Relaxed structures from a DFT study of an O dangling bond (backed by two Al) near the interface of amorphous Al2O3 on monolayer MoS2

They can include metastable forms and reference structures, such as a clean host or a free molecule. Learned potentials proposed many of the starting structures, and made any amorphous part.

A periodic cell (Al120H15Mo32O188S64, charge +1), relaxed in HSE06+D3(BJ):
419
Lattice="12.6898 10.9897 0 -12.6898 10.9897 0 0 0 19.6064" pbc="T T T"
S 6.075 12.611 1.312
S 8.219 12.621 1.467
S 0.276 4.122 1.621
S 3.461 4.087 1.627
S -2.797 4.234 1.57
S 1.872 6.841 1.619
S 5.014 6.765 1.599
S -7.662 6.938 1.595
S -1.255 6.937 1.582
S -4.415 6.995 1.569
S 3.431 9.508 1.586
S 6.538 9.521 1.633
S 9.767 9.642 1.643
S -6.076 9.675 1.606
S -2.853 9.689 1.579
S -7.676 12.357 1.646
S -4.463 12.385 1.608
S -1.244 12.393 1.606
S -6.063 15.079 1.613
S -2.841 15.108 1.604
S 0.384 15.111 1.642
S 3.617 15.052 1.638
S 6.751 15.362 1.569
S -4.474 17.833 1.609
S -1.275 17.875 1.638
S -1.371 1.365 1.681
S -9.267 9.64 1.668
S 0.304 9.621 1.663
S 1.988 12.305 1.667
S 1.908 17.873 1.657
S 0.27 20.608 1.734
S -10.864 12.325 1.771
Mo 6.614 5.908 3.147
Mo -2.828 6.046 3.114
Mo 0.281 5.969 3.147
Mo -6.014 6.118 3.118
Mo -1.3 8.746 3.145
Mo 8.219 8.678 3.147
Mo -4.442 8.8 3.116
Mo 5.849 11.287 3.143
Mo -2.85 11.49 3.135
Mo -4.446 14.204 3.143
Mo 5.354 14.24 3.132
Mo 8.289 14.457 3.129
Mo -2.869 16.925 3.142
Mo -1.32 3.247 3.173
Mo 1.863 3.244 3.179
Mo 3.444 5.898 3.17
Mo 4.973 8.548 3.161
Mo 1.848 8.644 3.182
Mo -7.647 8.736 3.161
Mo 3.513 11.225 3.178
Mo -9.212 11.439 3.243
Mo -6.057 11.478 3.162
Mo 0.309 11.458 3.167
Mo 9.677 11.476 3.176
Mo -7.648 14.176 3.178
Mo -1.243 14.204 3.153
Mo 2.006 14.163 3.166
Mo 0.329 16.945 3.173
Mo 3.522 16.926 3.159
Mo -1.337 19.699 3.201
Mo 1.877 19.686 3.232
Mo 0.199 0.457 3.273
S -4.412 6.996 4.639
S -1.441 1.409 4.731
S 3.457 4.103 4.726
S 0.274 4.158 4.694
S -2.828 4.269 4.704
S 1.851 6.83 4.718
S 5.031 6.766 4.719
S -7.627 6.917 4.696
S -1.285 6.934 4.673
S 6.547 9.534 4.67
S -9.203 9.591 4.743
S 0.273 9.633 4.699
S 9.719 9.637 4.701
S -6.037 9.652 4.688
S -2.873 9.683 4.679
S 1.967 12.326 4.69
S -10.832 12.437 4.694
S -7.611 12.37 4.739
S -4.442 12.388 4.68
S -1.267 12.393 4.691
S 3.637 15.046 4.661
S -6.036 15.088 4.694
S -2.847 15.109 4.684
S 0.383 15.092 4.675
S 6.754 15.368 4.673
S -4.475 17.831 4.657
S -1.303 17.84 4.694
S 1.918 17.816 4.726
S 3.445 9.497 4.757
S 8.205 12.656 4.828
S 0.241 20.578 4.771
S 6.067 12.622 4.958
O 1.898 1.756 6.173
H 2.214 10.786 6.633
H -4.024 7.044 6.806
H -4.067 17.879 6.793
H -3.569 12.532 6.967
H 9.4 13.049 7.08
O -0.995 3.604 7.341
O -1.025 14.522 7.253
O -9.942 10.63 7.435
H -8.981 10.771 7.365
H 3.507 13.397 7.352
O 2.548 13.723 7.387
O 2.548 11.021 7.502
O -0.73 6.69 7.704
O -1.8 9.25 7.697
O -3.893 17.868 7.748
O -1.923 20.098 7.677
O -0.015 0.6 7.848
O -3.832 6.984 7.755
O -0.061 11.723 7.809
O -3.035 12.579 7.762
O -7.665 13.085 7.826
O 5.008 13.157 7.8
O -0.799 17.495 7.768
O 1.075 8.995 7.88
O 9.809 12.716 7.885
O 0.879 19.817 7.873
Al -10.918 12.138 7.977
Al -1.292 13.023 8
O 6.994 15.64 8.037
O -5.84 15.654 8.03
O 1.34 16.338 8.037
Al -1.061 2.074 8.095
O 4.08 4.837 8.101
Al -0.383 5.004 8.089
O 1.374 5.461 8.076
O 4.222 15.921 8.069
Al -2.14 7.664 8.223
Al -0.356 9.978 8.25
O -7.354 10.085 8.179
Al -0.389 15.785 8.196
Al -2.206 18.499 8.224
Al -0.511 20.859 8.25
Al 1.087 7.253 8.306
O 3.04 7.668 8.329
Al 1.582 12.439 8.268
Al 0.915 18.066 8.316
O 2.979 18.552 8.286
O 4.839 10.001 8.43
Al -7.186 14.644 8.423
Al 5.583 14.715 8.422
Al 2.593 15.192 8.407
Al -10.191 9.225 8.493
Al 2.827 9.479 8.481
O 1.334 2.802 8.603
Al 2.466 4.199 8.591
Al -5.229 6.17 8.642
O -6.72 7.238 8.571
O 5.899 7.232 8.579
Al -7.025 11.725 8.692
Al 5.443 11.71 8.684
Al -5.304 17.132 8.652
Al 4.259 6.488 8.751
Al 4.312 17.537 8.774
O 7.118 12.17 9.079
O -5.443 12.255 9.22
O 0.78 13.844 9.243
Al -6.747 8.881 9.277
Al 5.822 8.826 9.36
Al 8.808 12.495 9.362
O -10.003 12.042 9.55
Al -3.692 12.564 9.469
O 2.599 12.22 9.705
O -0.783 4.926 9.83
O -1.721 13.017 9.753
O -1.233 2.06 9.88
O -2.269 7.331 9.921
O -0.843 15.754 9.91
O -2.301 18.218 9.928
O 0.545 7.413 9.998
O -0.313 10.048 10.042
O 0.484 18.296 10.032
O -0.42 20.913 10.021
O 3 14.931 10.097
O 2.939 3.792 10.208
O 7.189 9.478 10.21
O -10.305 9.627 10.217
O 2.468 9.772 10.245
O -3.036 11.081 10.206
O 9.701 11.213 10.169
O -7.127 14.462 10.219
O 5.583 14.512 10.21
O -4.77 6.294 10.348
O -5.45 9.394 10.314
O -4.83 17.292 10.345
Al 1.935 2.342 10.522
O 4.01 6.219 10.506
O -7.485 11.549 10.482
O 5.148 11.68 10.475
O 4.055 17.292 10.525
Al 2.001 13.616 10.623
O 8.332 13.672 10.604
O -7.785 8.74 10.722
O -4.306 13.713 10.699
Al -0.583 14.111 10.692
Al -0.738 3.475 10.784
Al -0.85 6.524 10.757
Al -1.302 11.324 10.802
Al 11.603 11.376 10.79
Al -0.902 17.335 10.756
O 4.958 8.655 10.884
Al 0.903 8.93 10.909
Al -9.233 11.123 10.866
Al 3.43 11.263 10.94
Al -6.101 13.029 10.872
Al 6.495 13.02 10.854
Al 0.81 19.839 10.936
Al 4.319 4.514 11.121
Al 8.557 10.218 11.05
Al 4.331 15.595 11.119
Al -4.145 10.181 11.165
O 0.582 0.951 11.302
Al -3.443 7.26 11.348
Al -3.452 18.213 11.345
O 0.082 12.309 11.373
Al 3.743 7.619 11.619
Al 3.713 18.724 11.584
O 0.787 3.309 11.68
Al 5.943 10.047 11.729
Al -6.754 10.062 11.67
Al -5.546 5.738 11.815
O 9.484 8.94 11.804
O 0.883 14.402 11.819
Al -5.555 16.71 11.822
O -3.187 8.922 11.906
O -5.322 11.285 12.001
O 7.36 11.274 11.956
Al -3.613 3.217 12.076
O -1.906 3.651 12.066
O -2.14 6.322 12.095
O 2.083 7.998 12.103
O -9.758 12.704 12.08
O 2.882 12.781 12.105
Al -3.52 14.231 12.139
O -1.782 14.504 12.084
O -2.193 17.214 12.102
O 2.032 18.979 12.124
O 0.179 5.765 12.204
O 5.618 5.066 12.304
O -0.314 8.491 12.294
O 5.625 16.085 12.314
O 0.145 16.773 12.277
O -8.523 10.359 12.377
O 4.226 10.483 12.389
O -0.352 19.496 12.354
O -1.781 10.905 12.52
O 10.983 10.951 12.457
O 3.18 4.458 12.616
O -6.515 13.373 12.62
O 6.192 13.375 12.607
O 3.19 15.487 12.626
O -4.699 4.423 12.692
O -4.683 15.416 12.714
O -4.638 6.902 12.775
O -4.639 17.89 12.768
Al 1.094 1.594 12.852
Al 0.995 12.715 12.854
Al 1.306 4.49 13.015
Al -1.839 20.231 13.022
Al -1.464 5.07 13.12
Al 0.784 7.23 13.094
O -6.196 9.139 13.129
Al -1.777 9.21 13.103
Al 1.311 15.546 13.106
Al -1.43 15.961 13.095
Al 0.737 18.235 13.141
O 6.508 9.122 13.154
O -3.581 12.892 13.245
O 9.115 12.873 13.178
O 4.312 7.217 13.305
O -8.386 7.274 13.267
O 1.665 11.142 13.646
Al -5.313 12.334 13.615
Al 7.38 12.331 13.599
Al -9.173 13.778 13.553
Al 3.482 13.808 13.605
Al -2.072 12.144 13.699
Al 10.624 12.139 13.677
Al -6.304 14.899 13.691
Al 6.381 14.904 13.687
Al -9.25 10.924 13.817
Al 3.408 10.931 13.818
O -10.984 11.102 13.76
O -0.382 1.651 14.008
O 1.767 2.933 14.035
Al 3.685 5.672 13.99
Al 3.696 16.72 13.973
Al -4.295 5.834 14.136
O 1.855 5.946 14.082
Al -7.489 8.538 14.115
Al 5.208 8.504 14.13
O -0.394 12.637 14.083
O 1.768 13.959 14.123
Al -4.262 16.787 14.106
O 1.861 16.989 14.124
O -0.21 4.426 14.252
O -2.765 4.919 14.318
O -0.199 15.427 14.324
O -2.743 15.833 14.313
O 9.734 8.787 14.427
O -2.93 8.705 14.495
O -8.059 14.956 14.456
O 4.642 14.955 14.46
O -0.293 7.22 14.605
O -8.659 12.379 14.613
O 3.997 12.379 14.625
Al -4.908 9.237 14.733
Al 7.793 9.238 14.718
O -0.341 18.21 14.676
O -5.844 5.34 14.818
O -0.687 9.82 14.797
O -5.449 10.992 14.781
O 7.239 10.998 14.763
O -5.536 13.696 14.821
O 7.181 13.7 14.801
O -5.83 16.333 14.81
O -8.728 9.624 14.907
O 3.947 9.605 14.87
O -0.693 20.833 14.872
Al 0.543 11.048 15.001
Al -12.132 11.027 15.068
O -2.598 11.497 15.203
O 10.074 11.516 15.172
Al 0.19 2.917 15.322
O -6.371 8.334 15.443
Al 0.2 13.908 15.384
O 6.325 8.34 15.456
Al 0.36 5.733 15.611
Al 0.338 16.712 15.679
O -3.891 17.638 15.695
Al -2.227 18.181 15.746
O 3.925 5.935 15.79
O -3.933 6.646 15.754
Al -2.281 7.226 15.759
O 3.944 16.951 15.776
Al 0.154 8.464 15.911
Al -2.486 4.447 16.034
O 1.449 9.714 16.049
Al -2.382 9.883 16.02
Al 10.31 9.887 15.986
Al -2.481 15.409 16.042
Al 0.136 19.459 15.972
O 1.435 20.704 16.15
O 0.797 1.391 16.206
O -1.6 2.91 16.179
Al 4.736 4.417 16.211
O 0.815 12.355 16.203
O -1.59 13.882 16.232
Al 4.732 15.42 16.212
O 0.98 4.199 16.405
O -1.373 5.77 16.369
Al 3.16 9.621 16.443
O -4.163 9.714 16.411
O 8.53 9.724 16.396
Al -8.319 12.522 16.367
Al 4.364 12.521 16.369
O -1.382 16.729 16.421
Al -9.527 9.635 16.472
O 0.978 15.189 16.472
Al -5.303 5.596 16.603
O 1.267 7.097 16.55
Al -5.335 11.105 16.614
Al 7.355 11.104 16.598
Al 10.137 12.476 16.638
Al -5.371 13.836 16.578
Al 7.317 13.834 16.562
Al -5.289 16.591 16.581
O 1.255 18.082 16.596
O -1.467 8.451 16.724
Al -2.544 12.46 16.669
O -1.507 19.435 16.739
O -4.054 4.217 16.783
O 6.02 12.395 16.842
O -9.037 14.1 16.788
O 3.663 14.104 16.786
O -4.057 15.209 16.78
O -6.671 12.394 16.861
O -6.484 15.17 17.044
O 6.205 15.164 17.043
Al 2.927 6.712 17.072
Al -6.835 8.171 17.132
Al 5.87 8.175 17.142
O -4.238 12.515 17.116
O 8.448 12.518 17.104
Al 2.932 17.699 17.073
O -9.408 11.301 17.173
O 3.295 11.276 17.163
O -8.766 8.242 17.271
O 3.928 8.238 17.256
O 10.85 11.082 17.441
O -1.844 11.055 17.475
Al 2.266 3.938 17.558
O 6.627 6.757 17.64
O -6.462 9.878 17.644
O 6.236 9.884 17.648
Al 1.645 11.873 17.645
Al 2.282 14.91 17.593
O -6.094 6.752 17.651
Al -11.051 11.907 17.655
H -1.03 10.928 17.999
H 11.639 10.967 18
O 2.87 5.403 18.185
O 2.919 16.381 18.178
H -7.008 10.336 18.285
H 5.671 10.342 18.272
O 1.802 2.501 18.535
O 0.613 10.858 18.544
O 1.804 13.449 18.516
O -12.106 10.976 18.62
H 1.27 2.576 19.331
H 0.766 10.283 19.291
H 0.753 21.323 19.307
H 1.698 13.398 19.474

A periodic cell (Al120H15Mo32O188S64, net moment 1 μB), relaxed in HSE06+D3(BJ):
419
Lattice="12.6898 10.9897 0 -12.6898 10.9897 0 0 0 19.6064" pbc="T T T"
S 0.268 1.822 1.628
S 1.86 4.546 1.599
S 5.032 4.545 1.579
S -4.484 4.558 1.562
S -1.299 4.553 1.567
S -6.072 7.305 1.578
S -2.904 7.31 1.567
S 0.283 7.297 1.553
S 3.461 7.287 1.566
S 6.62 7.295 1.571
S -10.802 10.045 1.593
S -4.49 10.048 1.578
S -1.336 10.049 1.575
S 1.886 10.037 1.582
S 5.047 10.041 1.562
S 8.209 10.047 1.564
S -7.65 10.052 1.589
S 11.361 10.052 1.576
S -9.232 12.796 1.596
S -6.077 12.795 1.582
S -2.902 12.796 1.575
S 0.258 12.815 1.615
S 3.462 12.801 1.562
S 6.625 12.8 1.559
S 9.795 12.799 1.569
S -4.488 15.54 1.567
S -1.303 15.544 1.561
S 1.857 15.542 1.585
S 5.034 15.546 1.566
S -2.902 18.298 1.561
S 0.286 18.292 1.552
S 3.459 18.288 1.572
Mo -2.894 3.649 3.102
Mo 3.45 3.637 3.131
Mo 0.272 3.654 3.143
Mo -4.483 6.384 3.104
Mo -1.307 6.39 3.092
Mo 1.867 6.389 3.106
Mo 5.038 6.376 3.114
Mo -9.233 9.121 3.12
Mo -6.065 9.133 3.124
Mo -2.902 9.138 3.118
Mo 0.263 9.127 3.091
Mo 3.469 9.116 3.103
Mo 6.629 9.132 3.107
Mo 9.79 9.137 3.11
Mo -10.823 11.88 3.127
Mo -7.655 11.882 3.132
Mo -4.489 11.879 3.114
Mo -1.316 11.875 3.116
Mo 1.873 11.889 3.097
Mo 5.041 11.879 3.096
Mo 8.204 11.88 3.1
Mo 11.371 11.876 3.118
Mo -6.068 14.627 3.118
Mo -2.893 14.639 3.104
Mo 0.272 14.645 3.132
Mo 3.452 14.627 3.108
Mo 6.621 14.628 3.103
Mo -4.481 17.372 3.101
Mo -1.305 17.381 3.087
Mo 1.867 17.378 3.103
Mo 5.036 17.369 3.114
Mo 0.269 20.12 3.095
S -4.482 4.551 4.643
S -1.323 4.585 4.64
S -2.889 7.299 4.636
S 0.275 7.305 4.634
S 6.628 7.3 4.646
S -10.843 10.025 4.63
S -1.305 10.045 4.648
S 1.858 10.035 4.593
S 11.382 10.044 4.647
S 5.044 10.05 4.641
S 8.209 10.053 4.649
S -2.899 12.807 4.637
S 0.282 12.797 4.649
S 3.462 12.788 4.628
S 6.621 12.795 4.64
S 9.783 12.806 4.636
S -4.475 15.546 4.648
S 5.037 15.534 4.649
S -1.317 15.577 4.634
S -2.886 18.291 4.631
S 0.277 18.293 4.633
S 0.267 1.804 4.662
S 1.866 4.572 4.666
S 5.041 4.552 4.661
S -6.066 7.294 4.653
S 3.454 7.296 4.65
S -7.654 10.045 4.664
S -4.481 10.052 4.662
S -9.245 12.796 4.669
S -6.064 12.799 4.662
S 1.871 15.554 4.654
S 3.448 18.28 4.655
H 2.011 10.623 6.599
H -4.297 6.93 6.787
H -4.292 17.869 6.764
H -3.58 12.851 7.049
H -9.441 11.262 7.149
H 9.237 13.095 7.142
O -1.299 3.529 7.349
H 3.244 13.305 7.336
O -1.25 14.492 7.317
O 1.921 2.69 7.351
O -10.283 10.849 7.378
O 2.278 13.61 7.377
O 2.322 10.886 7.475
O -1.01 6.588 7.705
O -4.135 6.874 7.735
O -2.095 9.142 7.676
O -0.995 17.547 7.694
O -4.136 17.816 7.713
O -2.108 20.089 7.658
O -0.285 0.58 7.842
O -0.296 11.619 7.836
O -7.887 12.927 7.788
O 4.752 13.018 7.785
O 0.795 8.887 7.871
O -3.167 12.61 7.878
O 9.575 12.655 7.925
O 0.794 19.879 7.873
O -6.059 15.514 8.016
O 6.677 15.534 8.031
O 3.877 4.757 8.084
Al -0.659 4.903 8.119
O 1.099 5.352 8.089
O 3.893 15.766 8.117
Al -0.638 15.86 8.125
O 1.114 16.318 8.068
Al -1.277 2.055 8.232
Al -2.427 7.555 8.206
Al -0.648 9.866 8.233
Al -11.278 12.176 8.178
Al 1.376 12.285 8.237
Al -1.376 13.021 8.178
Al -2.427 18.498 8.185
Al -0.672 20.826 8.223
Al 0.803 7.142 8.314
O 2.77 7.56 8.322
Al 0.801 18.116 8.299
O 2.769 18.536 8.292
Al 2.245 4.066 8.448
Al -10.148 9.333 8.429
O -8.028 9.879 8.407
O 4.594 9.88 8.432
Al -7.436 14.517 8.38
Al 5.284 14.581 8.415
Al 2.557 9.36 8.48
Al 2.244 15.039 8.476
Al -5.529 6.056 8.63
O -7.034 7.114 8.6
O 5.648 7.115 8.58
Al -5.548 17.02 8.606
Al -7.396 11.561 8.729
Al 5.196 11.589 8.692
Al 3.995 6.389 8.753
Al 3.997 17.392 8.773
O 0.526 2.68 9.084
O 6.864 12.064 9.12
O -5.756 12.043 9.191
O 0.505 13.73 9.212
Al -7.107 8.708 9.38
Al 5.562 8.708 9.368
Al -4.034 12.409 9.44
Al 8.576 12.397 9.387
O -10.292 12.068 9.643
O 2.383 12.088 9.677
O -1.093 4.845 9.859
O -2.564 7.232 9.911
O -1.816 12.92 9.93
O -1.085 15.805 9.853
O -2.557 18.187 9.89
O -1.687 1.948 10
O 0.265 7.314 10.009
O -0.614 9.907 10.016
O 0.269 18.286 9.999
O -0.636 20.874 10.007
O 2.612 3.724 10.133
O 6.922 9.349 10.234
O -10.48 9.624 10.201
O 2.204 9.646 10.242
O -3.267 11.013 10.195
O 9.413 11.059 10.168
O -7.431 14.329 10.183
O 5.28 14.367 10.204
O 2.649 14.737 10.16
O -5.058 6.187 10.334
O -5.751 9.329 10.262
O -5.065 17.165 10.304
O 3.729 6.127 10.505
O -7.77 11.485 10.518
O 4.895 11.527 10.497
O 3.727 17.144 10.526
Al 1.604 2.327 10.62
O -4.608 13.585 10.649
O 8.059 13.568 10.63
Al 1.631 13.364 10.654
Al -0.88 14.252 10.681
Al -1.131 17.381 10.745
Al -0.979 3.363 10.777
Al -1.137 6.433 10.762
Al -1.44 11.267 10.818
Al 11.297 11.273 10.818
O 4.69 8.544 10.888
O -7.999 8.557 10.887
Al 0.622 8.842 10.908
Al -9.522 11.107 10.927
Al 3.166 11.13 10.948
Al -6.417 12.908 10.86
Al 6.238 12.904 10.856
Al 0.619 19.823 10.892
Al 4.007 4.408 11.081
Al -4.415 10.099 11.104
Al 8.275 10.109 11.066
Al 4.018 15.431 11.109
Al -3.731 7.161 11.337
Al -3.725 18.129 11.307
O 0.266 0.876 11.371
O 0.165 11.949 11.38
Al 3.46 7.526 11.618
Al 3.454 18.548 11.629
Al 5.67 9.944 11.73
Al -7.026 9.961 11.735
O 0.491 3.231 11.794
Al -5.83 5.617 11.8
O 9.205 8.836 11.819
O 0.528 14.245 11.835
Al -5.828 16.594 11.774
O -3.483 8.84 11.876
O -5.584 11.166 12.002
O 7.094 11.165 11.979
O -2.093 14.525 12.03
O -2.162 3.587 12.076
O -2.417 6.265 12.115
O 1.804 7.909 12.118
O -10.045 12.652 12.128
O 2.637 12.653 12.145
Al -3.806 14.128 12.083
Al 8.832 14.114 12.08
O -2.419 17.221 12.095
O 1.792 18.92 12.121
O -0.104 5.689 12.237
O -0.094 16.691 12.241
O 5.343 4.944 12.257
O -0.589 8.413 12.311
O 5.34 15.955 12.289
O -0.598 19.409 12.306
O -8.766 10.328 12.412
O 3.949 10.347 12.412
O -2 10.827 12.505
O 10.694 10.833 12.485
O 2.893 4.365 12.61
O -6.767 13.266 12.61
O 5.92 13.268 12.614
O 2.901 15.366 12.637
O -4.967 4.324 12.696
O 7.767 6.794 12.719
O -4.953 15.312 12.679
O -4.93 6.801 12.752
Al 0.798 1.521 12.907
Al 0.777 12.542 12.909
Al -2.101 20.102 13.006
Al 1.021 4.419 13.069
Al -1.729 4.992 13.123
Al 0.505 7.153 13.113
Al -2.078 9.116 13.055
Al 1.031 15.427 13.09
Al -1.705 15.937 13.081
Al 0.492 18.157 13.116
O -6.456 9.036 13.179
O 6.242 9.022 13.169
O -3.825 12.801 13.206
O 8.855 12.784 13.193
O 4.046 7.119 13.3
O 4.037 18.127 13.312
Al -5.564 12.241 13.607
Al 7.115 12.235 13.606
Al -9.463 13.696 13.59
Al 3.221 13.698 13.614
Al -2.334 12.039 13.701
Al 10.353 12.032 13.695
Al -6.576 14.801 13.667
Al 6.109 14.801 13.685
Al 3.171 10.834 13.85
O -11.246 11.024 13.794
O 1.434 11.026 13.768
Al -9.513 10.835 13.857
Al 3.414 5.582 13.986
Al 3.416 16.586 13.998
O -0.663 1.559 14.053
O 1.493 2.857 14.102
Al -4.572 5.742 14.121
O 1.589 5.866 14.105
Al -7.758 8.414 14.148
Al 4.933 8.404 14.137
O -0.661 12.545 14.075
O 1.498 13.85 14.131
Al -4.552 16.71 14.078
O 1.588 16.877 14.119
O -0.488 4.351 14.294
O -3.034 4.843 14.324
O -0.477 15.342 14.298
O -3.019 15.789 14.287
O 9.494 8.652 14.438
O 4.359 3.882 14.453
O -3.196 8.629 14.475
O 4.364 14.863 14.473
O -0.561 7.137 14.636
O -8.924 12.294 14.64
O 3.76 12.285 14.647
O -0.574 18.138 14.645
Al 7.51 9.144 14.728
Al -5.184 9.151 14.741
O -5.711 10.911 14.788
O 6.972 10.904 14.778
O -5.787 13.608 14.803
O 6.908 13.603 14.808
O -6.109 16.24 14.778
O 6.57 16.237 14.808
O -9 9.512 14.921
O 3.679 9.499 14.903
O -0.957 9.74 14.864
O -0.954 20.743 14.894
Al -12.398 10.937 15.097
Al 0.282 10.941 15.077
O -2.882 11.414 15.198
O 9.803 11.419 15.194
Al -0.084 2.831 15.361
Al -0.076 13.821 15.373
O -6.642 8.25 15.48
O 6.048 8.25 15.469
Al 0.076 5.641 15.648
Al 0.076 16.632 15.649
O -4.219 6.571 15.736
O -4.194 17.556 15.681
Al -2.532 18.116 15.721
O 3.662 5.854 15.784
Al -2.559 7.133 15.758
O 3.664 16.845 15.794
Al -2.759 4.354 16.036
Al -0.127 8.366 15.956
Al -2.638 9.795 16.009
Al 10.057 9.794 15.995
Al -2.754 15.337 16.009
Al -0.13 19.362 15.972
O 0.521 1.297 16.238
O -1.874 2.819 16.205
Al 4.454 4.329 16.217
O 1.167 9.617 16.152
O 0.523 12.276 16.238
O -1.868 13.806 16.208
Al 4.449 15.317 16.234
O 1.172 20.607 16.17
O -1.659 5.681 16.391
O -4.422 9.627 16.41
O 8.271 9.621 16.393
Al -8.581 12.428 16.389
Al 4.106 12.421 16.394
O -1.658 16.662 16.376
O 0.699 4.111 16.454
Al -9.79 9.532 16.491
Al 2.895 9.525 16.476
O 0.698 15.103 16.465
Al -5.58 5.503 16.593
O 0.992 6.996 16.586
Al -5.597 11.015 16.624
Al 7.095 11.006 16.615
Al -5.637 13.746 16.562
Al 7.049 13.737 16.57
Al -5.567 16.499 16.558
O 0.987 17.986 16.595
O -1.761 8.35 16.745
Al -2.813 12.381 16.661
Al 9.874 12.38 16.659
O -1.774 19.333 16.739
O 3.384 3.015 16.794
O -4.33 4.129 16.776
O 3.382 13.997 16.805
O -4.325 15.124 16.753
O -6.928 12.305 16.863
O 5.761 12.296 16.861
O -6.753 15.077 17.021
O 5.932 15.066 17.041
Al 2.664 6.613 17.078
O -4.503 12.432 17.119
O 8.185 12.424 17.119
Al 2.66 17.603 17.085
Al -7.099 8.077 17.166
Al 5.598 8.076 17.155
O -9.666 11.199 17.182
O 3.024 11.186 17.181
O -9.033 8.141 17.291
O 3.661 8.139 17.282
O -2.099 10.981 17.46
O 10.59 10.982 17.455
Al 1.999 3.828 17.588
O 6.35 6.649 17.634
Al 1.997 14.812 17.596
O -6.365 6.645 17.658
O -6.714 9.781 17.678
O 5.984 9.776 17.673
Al -11.309 11.797 17.668
Al 1.381 11.784 17.665
H -1.323 10.846 18.032
H 11.363 10.847 18.032
O 2.643 5.294 18.177
O 2.648 16.278 18.179
H -7.202 10.207 18.386
H 5.489 10.205 18.374
O 1.551 13.356 18.549
O 1.557 2.378 18.55
O -12.353 10.843 18.637
O 0.338 10.832 18.639
H 0.616 10.135 19.227
H 0.997 13.371 19.346
H 0.62 21.163 19.256
H 1.011 2.395 19.353
